Relaxed surfaces of ZrHfC (R3m)

Miller indices refer to the conventional cell with roughly a = 3.3 Å, c = 16.0 Å. A slab's termination, or an adsorbate's site, needn't be the most stable one. Unless it was free, the lattice is the bulk crystal's, which may come from another functional.

A (0001) slab (3 C, 3 Hf and 3 Zr atoms), relaxed in r2SCAN with the first 3 atoms held:
9
Lattice="3.3109 0 0 -1.6554 2.8673 0 0 0 28.1261" pbc="T T F"
Zr 0 1.912 12.815
C 1.655 0.956 14.112
Hf 0 0 15.311
Zr 0 0 7.52
C 0 1.912 8.773
Hf 1.655 0.956 10.004
Zr 1.655 0.956 18.12
C 0 0 19.446
Hf 0 1.912 20.613

A (1 0 -1 10) slab (10 C, 10 Hf and 10 Zr atoms), relaxed in r2SCAN with the first 10 atoms held:
30
Lattice="3.3109 0 0 0 10.9361 0 0 0 28.7942" pbc="T T F"
C 0 0.917 12.264
Zr 1.655 10.387 12.933
Hf 0 4.841 13.074
C 1.655 3.423 13.658
Zr 0 1.957 14.327
Hf 1.655 7.347 14.468
C 0 5.928 15.051
Zr 1.655 4.463 15.72
Hf 0 9.853 15.861
C 1.655 8.434 16.445
Hf 0 5.759 7.595
C 1.655 4.363 8.08
Zr 0 2.984 8.878
Hf 1.655 8.242 8.894
C 0 6.866 9.493
Zr 1.655 5.365 10.217
Hf 0 10.817 10.294
C 1.655 9.381 10.819
Zr 0 7.913 11.543
Hf 1.655 2.34 11.663
Zr 0 6.958 17.115
Hf 1.655 1.391 17.263
C 0 10.901 17.903
Zr 1.655 9.425 18.49
Hf 0 3.924 18.579
C 1.655 2.477 19.246
Hf 1.655 6.304 19.837
Zr 0 1.072 19.905
C 0 5.003 20.638
Zr 1.655 3.581 21.205

A (10-17) slab (9 C, 9 Hf and 9 Zr atoms), relaxed in r2SCAN with the first 11 atoms held:
27
Lattice="3.3109 0 0 -1.6554 8.5446 0 0 0 30.0338" pbc="T T F"
Zr 1.655 0.26 11.833
Hf 0 5.554 12.851
C 1.655 4.06 13.195
Zr 0 2.505 13.616
Hf 1.655 7.799 14.634
C 0 6.305 14.979
Zr 1.655 4.75 15.4
Hf 1.655 1.5 16.418
C 0 0.005 16.762
Zr 0 6.995 17.183
Hf 0 3.745 18.201
Hf 0 7.365 7.581
C 1.655 5.903 7.827
Zr 0 4.412 8.398
Hf 0 1.088 9.292
C 0 8.148 9.618
Zr 1.655 6.552 10.101
Hf 1.655 3.313 11.048
C 0 1.806 11.418
C 1.655 2.256 18.542
Zr 0 0.691 18.966
Hf 1.655 5.982 19.928
C 0 4.451 20.36
Zr 1.655 2.926 20.739
Hf 0 8.138 21.552
C 1.655 6.723 22.134
Zr 0 5.219 22.458

A (10-14) slab (7 C, 7 Hf and 7 Zr atoms), relaxed in r2SCAN with the first 9 atoms held:
21
Lattice="3.3109 0 0 0 6.5471 0 0 0 29.0602" pbc="T T F"
Zr 0 0.07 12.155
C 1.655 1.681 12.174
Hf 0 3.213 12.25
Zr 1.655 1.745 14.483
C 0 3.356 14.502
Hf 1.655 4.887 14.577
Zr 0 3.419 16.811
C 1.655 5.03 16.829
Hf 0 0.015 16.905
C 1.655 4.921 7.487
Zr 0 3.358 7.667
Hf 0 6.424 7.655
C 0 0.003 9.864
Hf 1.655 1.528 9.899
Zr 1.655 4.908 9.854
C 0 0.16 19.147
Hf 1.655 1.717 19.202
Zr 1.655 5.117 19.155
Hf 0 3.296 21.332
Zr 0 0.228 21.407
C 1.655 1.799 21.526
